Relaxed structures: amorphous Y67Lu23Si10 oxide

A learned potential made each cell by melting and quenching, and DFT then relaxed it at 0 K.

A cell of the glass, with its volume free (Lu9O62Si4Y27), relaxed in r2SCAN+rVV10:
102
Lattice="11.2129 0 0 0 11.2129 0 0 0 11.2129" pbc="T T T"
O 7.124 7.474 0.123
O 6.349 10.266 0.092
O 6.486 2.104 0.201
O 3.262 7.489 0.22
O 3.305 1.764 0.277
O 1.053 3.97 0.354
Si 10.118 8.075 0.433
O 0.414 8.625 0.634
Y 4.78 3.311 0.926
O 3.608 10.203 0.885
Y 8.497 2.274 0.984
Lu 8.089 5.939 1.24
Y 10.74 10.845 1.306
O 8.501 0.018 1.648
O 0.776 1.376 1.628
Si 1.679 4.67 1.676
Y 7.532 9.258 1.654
O 3.303 4.869 1.785
O 0.961 6.116 1.875
O 9.372 7.989 1.903
O 6.444 4.572 2.043
Lu 2.789 0.53 2.21
Y 2.071 8.094 2.183
O 1.421 10.107 2.632
O 6.62 7.315 2.741
O 4.101 2.465 3.042
Y 4.861 6.059 2.956
O 9.085 2.531 3.09
O 1.257 3.904 3.106
O 9.035 5.535 3.159
O 4.728 0.017 3.436
O 10.403 0.078 3.652
Y 0.038 2.119 3.747
O 3.743 7.796 3.744
Y 7.562 3.95 3.806
Y 8.284 0.43 3.856
Y 0.003 5.835 3.871
O 7.316 9.658 3.862
Si 4.982 1.5 4.023
O 0.881 7.838 4.032
O 6.553 1.929 4.109
O 1.846 1.03 4.436
Y 8.037 7.377 4.418
Y 5.18 9.425 4.597
Lu 3.024 3.655 4.727
Y 0.596 10.082 4.709
O 4.685 4.998 4.787
O 1.699 5.424 5.362
O 7.428 5.358 5.416
O 9.559 8.947 5.36
O 4.446 1.735 5.532
Lu 2.458 7.532 5.612
O 9.969 6.456 5.668
O 10.54 3.252 5.804
O 8.408 0.734 6.015
O 6.446 7.936 6.014
O 3.284 9.646 5.983
Si 10.273 7.867 6.395
O 5.903 10.619 6.422
Lu 2.688 0.668 6.544
O 2.439 2.932 6.647
O 0.582 8.373 6.572
O 0.576 0.032 6.84
Y 6.439 1.593 6.844
Y 5.705 5.784 6.799
Y 8.003 9.884 6.802
Y 8.928 4.741 6.92
O 3.812 6.975 7.149
Y 0.874 4.353 7.164
Lu 10.065 1.572 7.353
O 5.541 3.619 7.496
Lu 4.997 8.952 7.685
O 8.305 2.839 7.786
O 9.476 8.145 7.795
O 10.487 5.446 8.196
O 7.465 5.541 8.342
O 9.383 10.939 8.308
Y 0.03 9.723 8.441
Y 3.664 3.244 8.547
O 3.368 1.124 8.612
O 7.052 9.338 8.706
O 0.065 2.802 8.842
O 2.153 4.802 8.877
O 6.458 1.131 8.972
O 5.43 7.246 9.101
O 1.567 8.154 9.091
Y 3.107 6.635 9.291
Lu 7.849 7.424 9.297
Y 6.908 3.545 9.444
O 4.077 9.691 9.447
Y 8.053 11.061 10.041
Y 10.642 4.699 10.135
O 4.89 4.151 10.161
O 0.806 10.891 10.223
Y 4.755 0.438 10.37
Y 1.039 1.805 10.612
Lu 2.235 9.416 10.624
O 9.861 1.266 10.941
O 9.791 6.68 10.883
Y 5.184 8.44 10.943
O 9.339 9.296 10.854
O 8.607 4.221 11.048

A cell of the glass, with its volume free (Lu9O62Si4Y27), relaxed in r2SCAN+rVV10:
102
Lattice="11.3177 0 0 0 11.3177 0 0 0 11.3177" pbc="T T T"
Y 9.129 8.563 0.018
O 9.67 1.878 0.299
O 0.263 4.765 0.314
Y 4.167 9.135 0.323
O 10.938 7.49 0.482
Y 7.141 4.854 0.638
O 3.612 4.38 0.665
Y 4.903 2.451 0.831
O 7.935 7.019 1.175
Y 7.969 0.304 1.252
O 5.981 10.093 1.464
O 3.442 0.827 1.62
Y 9.995 5.873 1.62
O 0.898 1.978 1.792
Lu 1.302 8.097 1.802
Y 1.706 4.169 1.857
O 8.771 9.664 1.92
O 5.675 4.18 2.141
O 6.313 1.394 2.239
O 2.226 6.268 2.249
Lu 10.204 2.73 2.255
O 4.88 7.58 2.276
O 8.511 4.22 2.393
O 3.135 9.453 2.594
Y 7.032 8.4 2.665
O 0.404 9.725 2.769
Y 1.552 0.199 2.943
O 11.193 4.59 3.017
Y 4.87 0.011 3.157
O 9.173 1.031 3.216
Y 4.227 5.505 3.248
O 9.839 7.26 3.44
Si 4.134 8.449 3.447
Y 6.773 3.05 3.67
O 2.688 3.836 3.836
Y 9.978 9.375 3.965
O 5.261 9.36 4.197
O 6.731 6.69 4.297
O 3.55 7.437 4.545
O 2.845 0.556 4.607
Si 9.94 1.202 4.676
O 10.583 2.675 4.659
Y 8.773 5.809 4.677
O 7.84 9.587 4.731
O 11.13 0.103 4.817
O 5.149 4.164 4.769
O 5.698 1.288 4.886
Lu 0.87 4.3 5.036
O 7.793 3.957 5.369
Y 3.804 2.531 5.491
O 8.855 1.241 5.87
Lu 6.652 8.145 5.889
O 1.646 6.09 6.037
Y 7.058 0.009 6.079
O 10.333 5.031 6.096
O 10.673 8.809 6.182
Y 1.559 0.328 6.45
O 1.644 2.836 6.431
Y 6.125 4.979 6.501
O 8.108 6.75 6.719
Y 3.04 7.633 6.708
Lu 9.257 3.248 6.777
Y 11.26 6.786 7.092
O 5.906 9.727 7.127
O 5.102 6.915 7.231
O 2.626 9.809 7.347
O 3.295 1.199 7.402
O 4.708 3.579 7.449
O 8.713 10.196 7.465
Si 10.194 9.562 7.556
O 11.258 10.766 7.987
O 7.627 4.285 8.098
O 6.414 0.706 8.303
O 1.606 7.518 8.431
Y 4.321 10.924 8.351
Y 2.673 3.107 8.48
O 9.644 2.281 8.615
Lu 8.705 6.073 8.789
O 10.297 8.45 8.783
O 10.817 5.518 8.875
Y 7.225 10.029 9.035
Y 6.14 2.777 9.066
Lu 5.61 7.211 9.301
Lu 1.43 9.532 9.384
O 2.828 5.113 9.62
O 7.633 7.771 9.62
O 0.965 2.314 9.719
Lu 10.214 0.594 9.822
O 5.292 9.235 9.76
O 4.023 2.154 10.086
O 5.537 5.001 10.114
Y 10.42 3.607 10.17
O 3.109 10.659 10.167
Y 1.067 6.425 10.285
O 8.586 10.659 10.593
Si 4.017 5.308 10.715
O 8.915 5.14 10.767
O 0.457 10.887 10.803
O 4.255 6.912 10.963
Y 2.043 1.044 11.105
O 6.772 2.727 11.128
O 2.045 8.355 11.159

A cell of the glass, with its volume free (Lu9O59Si4Y25), relaxed in r2SCAN+rVV10:
97
Lattice="11.0065 0 0 0 11.0065 0 0 0 11.0065" pbc="T T T"
O 3.423 2.265 0.231
O 2.803 6.534 0.205
O 0.387 4.414 0.497
Lu 6.54 5.399 0.566
O 5.539 7.627 0.677
O 4.545 4.808 1.073
Y 2.703 0.07 1.15
O 9.575 1.414 1.207
O 10.919 7.026 1.216
O 6.124 1.883 1.428
O 8.359 6.035 1.503
O 2.408 8.901 1.614
O 10.306 9.61 1.647
Y 8.184 2.851 1.863
O 7.532 10.057 1.864
Y 8.799 8.117 1.982
Lu 4.316 2.927 2.092
Y 3.823 7.255 2.081
Lu 0.376 5.294 2.49
O 1.079 0.287 2.712
O 2.192 3.845 2.725
O 3.804 0.912 2.926
Lu 9.74 0.253 3.002
O 6.665 4.385 3.027
Y 6.171 0.33 3.152
O 9.729 3.924 3.236
Y 0.741 8.571 3.159
O 2.004 6.588 3.43
O 4.632 9.102 3.506
O 7.968 1.481 3.691
O 10.073 6.96 3.671
Y 1.377 2.078 3.823
Lu 8.44 5.57 3.797
O 4.789 5.96 4.126
O 7.397 7.472 4.051
O 4.502 3.401 4.305
Si 5.649 4.557 4.285
O 9.916 9.577 4.347
O 10.517 1.331 4.727
Y 2.736 4.954 4.706
Y 3.461 10.562 4.819
Y 5.442 7.896 5.038
O 1.571 9.271 5.121
O 5.542 0.532 5.333
Y 9.125 2.828 5.371
O 1.01 3.873 5.429
Y 8.982 8.044 5.547
O 2.033 1.027 5.673
O 6.428 4.377 5.689
O 8.982 5.16 5.873
Y 11.005 10.61 5.953
O 6.825 8.952 6.352
Y 5.453 2.411 6.549
O 3.882 9.236 6.556
O 10.784 7.461 6.712
O 2.601 5.994 6.82
O 7.775 1.888 6.85
O 3.473 3.542 6.892
Y 1.957 8.098 7.001
Lu 1.426 2.467 7.141
O 9.164 9.926 7.052
O 5.573 6.825 7.206
O 10.335 2.789 7.272
Y 10.712 5.251 7.261
Y 7.172 10.919 7.364
Si 6.598 7.983 7.668
Si 2.956 4.762 7.841
Y 7.155 5.132 7.822
O 8.099 7.349 7.772
O 5.224 0.873 8.135
O 0.673 9.767 8.068
O 1.542 4.242 8.508
O 2.085 0.873 8.609
O 6.415 3.226 8.642
Lu 9.782 8.435 8.56
Y 3.865 10.295 8.575
O 9.166 4.718 8.7
O 5.965 8.958 8.81
Y 8.749 2.517 8.931
Si 0.815 0.022 9.125
O 3.888 5.01 9.107
O 2.875 8.352 9.066
O 10.399 0.796 9.209
O 10.995 6.865 9.346
O 6.549 6.15 9.644
Y 4.5 6.996 9.726
O 7.541 0.543 9.808
Lu 5.626 1.765 10.166
O 8.688 8.806 10.451
O 1.021 10.379 10.598
Y 9.755 5.543 10.715
O 4.617 10.694 10.697
Y 1.291 8.008 10.819
O 8.003 3.796 10.93
Y 2.492 4.315 10.894
Y 6.513 9.53 10.966
Lu 9.538 10.784 10.975

A cell of the glass, with its volume free (Lu9O62Si4Y27), relaxed in r2SCAN+rVV10:
102
Lattice="11.2793 0 0 0 11.2793 0 0 0 11.2793" pbc="T T T"
Y 3.42 0.929 0.061
Y 9 1.95 0.095
Y 2.214 9.105 0.139
O 10.576 0.068 0.224
O 10.383 3.698 0.175
Y 6.039 3.553 0.329
O 9.301 8.876 0.294
O 7.141 7.059 0.622
Y 5.883 9.071 0.786
O 4 8.127 0.938
O 6.979 1.604 0.956
O 2.271 5.27 0.997
O 8.03 4.445 1.169
O 4.393 2.271 1.502
O 5.134 5.108 1.604
O 10.547 6.227 1.555
O 2.373 10.985 1.573
O 0.956 8.51 1.81
Y 0.687 1.212 1.931
Y 9.987 8.35 2.248
O 9.876 1.855 2.323
Y 3.391 3.926 2.478
Y 10.184 4.045 2.481
Lu 7.075 5.796 2.588
Lu 1.282 6.474 2.641
Y 5.876 1.226 2.814
O 1.226 3.156 2.837
O 6.113 10.027 2.874
Y 2.174 9.816 3.397
O 8.414 7.338 3.572
O 9.613 9.965 3.627
O 8.527 4.469 3.884
O 11.18 5.417 3.924
O 0.68 0.121 3.973
O 2.824 5.448 3.984
O 5.205 2.991 4.136
O 4.125 8.663 4.068
O 4.263 0.076 4.18
Si 5.118 9.933 4.185
Y 9.666 0.862 4.331
O 1.122 7.992 4.335
O 7.457 1.373 4.394
O 6.083 5.571 4.653
Lu 7.231 3.358 5.117
Y 8.118 9.146 5.053
Lu 9.577 6.005 5.197
Lu 1.129 4.327 5.278
O 6.025 10.109 5.539
O 11.107 2.382 5.577
Y 4.24 4.515 5.594
Lu 2.897 7.688 5.618
O 2.213 9.93 5.681
Y 1.712 0.998 5.813
Y 0.001 9.487 5.781
O 2.718 2.967 5.97
Si 6.523 6.206 6.104
O 6.691 7.768 6.098
O 9.705 7.935 6.099
O 9.377 10.813 6.077
Y 5.279 0.914 6.26
O 7.881 5.385 6.524
O 2.511 5.702 6.523
O 10.917 5.09 6.711
O 8.216 2.771 6.972
O 5.376 3.031 7.028
O 5.418 5.701 7.165
O 3.975 8.514 7.296
O 3.463 0.703 7.386
O 0.639 11.23 7.391
Y 10.328 3.089 7.502
O 0.79 8.241 7.51
Lu 6.007 9.017 7.766
O 6.456 0.006 7.959
O 8.138 9.111 7.978
Y 2.435 9.857 7.965
Lu 8.722 11.191 8.033
Y 3.294 2.905 8.273
Y 6.864 4.129 8.255
Y 9.789 7.832 8.333
Y 1.537 6.324 8.372
O 1.078 2.781 8.62
O 9.789 1.56 9.099
O 10.321 9.911 9.336
Y 0.484 0.757 9.49
O 2.86 4.799 9.488
O 8.197 6.446 9.472
O 11.05 5.838 9.643
O 5.974 8.074 9.835
O 7.433 2.884 9.931
O 2.477 7.623 9.883
Y 6.311 0.847 9.98
O 4.616 2.294 9.96
O 2.247 10.757 9.964
O 5.902 5.411 10.129
Si 6.822 6.77 10.301
O 8.203 11.034 10.44
Y 1.122 4.063 10.692
Si 9.597 10.232 10.775
Y 3.843 6.229 10.993
Lu 9.479 5.627 11.129
O 5.077 10.766 11.095
O 1.498 1.986 11.251

A cell of the glass, with its volume free (Lu9O62Si4Y27), relaxed in r2SCAN+rVV10:
102
Lattice="11.286 0 0 0 11.286 0 0 0 11.286" pbc="T T T"
Lu 4.581 1.199 0.013
O 6.592 1.972 0.187
O 7.222 7.408 0.215
O 4.53 8.245 0.27
O 5.797 4.965 0.41
O 8.922 4.615 0.51
O 0.345 9.776 0.493
O 8.382 10.018 0.486
O 9.074 1.423 0.756
O 2.453 4.008 1.007
O 0.411 1.118 1.065
Y 6.245 9.367 1.09
Lu 10.508 2.957 1.191
Y 7.49 5.789 1.849
O 4.353 1.959 1.948
Y 2.021 10.584 1.897
Y 9.989 10.914 1.862
O 0.216 5.059 2.022
Y 4.569 4.157 2.078
Y 7.418 1.807 2.258
Y 10.943 7.339 2.285
Si 1.705 4.478 2.365
O 6.149 11.093 2.484
O 6.804 3.874 2.679
O 1.442 8.561 2.809
O 2.77 5.467 3.112
O 9.163 6.172 3.205
O 9.61 2.929 3.304
O 9.817 8.935 3.329
O 5.532 5.959 3.428
O 0.489 11.209 3.351
O 8.781 0.314 3.5
O 1.344 3.435 3.638
O 6.777 8.229 3.584
O 3.333 10.661 3.59
Y 4.683 1.115 3.943
O 4.379 3.318 4.221
Lu 2.452 7.304 4.244
Y 10.527 4.683 4.28
Y 7.187 10.357 4.322
O 6.801 1.822 4.441
O 0.306 6.759 4.428
Si 5.909 7.138 4.475
Y 0.154 9.535 4.731
Y 0.827 1.497 4.751
Y 6.293 4.042 4.847
Y 8.887 7.577 4.996
Y 9.004 1.735 5.135
O 4.582 7.773 5.24
Y 2.902 4.099 5.549
O 5.464 10.698 5.532
O 6.971 6.424 5.552
O 2.706 1.039 5.729
Lu 3.43 10.185 5.688
O 1.906 8.741 5.83
O 10.635 0.167 5.862
O 10.848 2.97 5.92
O 9.728 5.744 6.089
O 7.835 9.251 6.144
O 2.282 6.094 6.163
O 4.843 4.975 6.42
O 10.399 8.561 6.415
O 7.685 3.307 6.565
O 7.794 0.66 6.845
Y 0.265 6.752 6.931
O 5.342 2.081 6.965
Si 6.944 1.981 7.285
Lu 4.025 6.722 7.281
Y 6.194 9.837 7.514
Y 9.571 10.338 7.508
O 2.86 3.464 7.556
Lu 8.162 5.427 7.575
Y 3.23 1.32 7.912
O 3.917 10.491 7.872
Y 10.723 2.776 8.232
Lu 4.947 3.881 8.306
O 0.544 5.136 8.533
O 5.187 8.078 8.568
O 9.224 6.814 8.794
O 1.323 1.716 8.868
O 6.975 2.152 8.899
O 9.079 4.052 8.941
O 7.875 9.944 8.921
O 6.515 5.219 8.987
O 9.916 0.867 9.12
O 3.762 5.569 9.176
O 10.714 9.479 9.423
Y 2.131 3.946 9.75
O 3.991 2.548 9.764
O 1.789 8.341 9.908
Y 3.737 9.461 9.93
Y 10.347 5.407 10.155
Y 8.698 8.401 10.213
Y 7.888 0.466 10.336
Lu 0.493 0.447 10.364
Lu 5.37 6.612 10.384
O 0.06 3.437 10.534
Y 7.369 3.763 10.491
Si 0.365 8.703 10.526
O 5.654 10.69 10.635
O 2.737 11.162 10.996
O 10.752 7.453 11.182

A cell of the glass, with its volume free (Lu9O59Si4Y25), relaxed in r2SCAN+rVV10:
97
Lattice="11.219 0 0 0 11.219 0 0 0 11.219" pbc="T T T"
O 10.576 0.395 0.022
Y 0.694 3.564 0.184
Lu 8.836 1.707 0.483
O 2.97 4.301 0.627
Lu 10.723 9.585 0.649
Lu 9.287 6.6 1
O 7.303 11.152 0.999
O 5.082 3.024 1.187
O 1.889 1.828 1.312
O 10.978 5.287 1.346
O 2.567 7.514 1.29
O 7.521 7.944 1.535
O 10.52 2.59 1.608
O 1.364 10.305 1.682
O 4.336 0.082 1.766
O 8.074 5.099 2.022
O 10.725 7.929 2.083
Y 0.316 0.95 2.544
Y 3.044 9.173 2.487
O 9.879 10.611 2.533
O 8.224 2.132 2.613
Y 3.115 3.042 2.595
Y 6.589 3.457 2.8
Y 1.163 6.294 2.767
Y 9.862 4.067 2.979
Y 7.957 0.072 3.298
Si 4.686 0.207 3.339
O 1.275 3.926 3.259
Y 7.134 6.708 3.336
O 5.985 1.106 3.76
Y 10.935 9.174 3.95
O 4.851 9.879 3.852
O 5.154 6.868 4.044
O 1.766 8.35 3.983
O 4.7 3.572 4.088
O 3.456 0.952 4.151
O 10.624 5.947 4.225
O 7.402 4.6 4.545
O 0.591 11.144 4.504
O 10.195 2.819 4.777
O 2.4 5.787 4.89
O 7.828 7.819 5.043
O 8.736 0.055 5.398
Lu 4.416 5.309 5.368
Y 0.75 4.2 5.482
Y 5.545 8.547 5.57
Y 5.03 2.013 5.758
Lu 10.571 1.054 5.92
Lu 9.548 6.81 5.947
Y 2.28 0.043 5.986
O 11.105 8.327 6.033
Y 8.384 3.494 6.149
Y 2.135 7.619 6.095
O 1.479 2.229 6.271
O 3.321 9.391 6.564
O 10.13 4.866 6.709
O 4.607 6.927 6.813
O 6.135 10.14 6.822
O 6.826 2.012 6.947
O 4.59 3.753 7.059
O 3.843 0.951 7.302
O 1.851 4.786 7.397
O 0.584 11.071 7.43
Lu 7.737 0.08 7.508
O 9.539 2.1 7.552
O 7.613 4.637 7.942
Y 2.741 2.745 8.094
O 9.482 7.395 8.084
Y 11.001 9.14 8.198
O 1.326 7.315 8.271
Lu 4.607 10.264 8.399
O 9.386 10.525 8.609
Si 1.647 5.74 8.674
Y 6.231 3.247 8.778
Y 9.684 4.467 8.846
Y 5.227 6.529 8.881
Y 10.672 1.083 9.107
O 7.088 7.739 9.312
Si 8.641 7.353 9.445
O 3.064 5.922 9.458
O 6.42 10.872 9.481
O 0.518 5.125 9.649
O 4.461 8.397 9.648
O 1.407 1.993 9.672
O 4.247 2.678 9.969
O 8.853 5.948 10.222
O 0.968 9.481 10.173
O 3.848 11.056 10.246
O 10.013 2.908 10.253
O 7.153 2.243 10.443
O 5.404 4.893 10.401
Y 2.528 7.897 10.393
O 9.26 8.425 10.586
Y 1.989 0.296 11.007
Y 7.103 9.303 11.024
Lu 5.527 0.937 11.14
Si 4.372 3.862 11.13
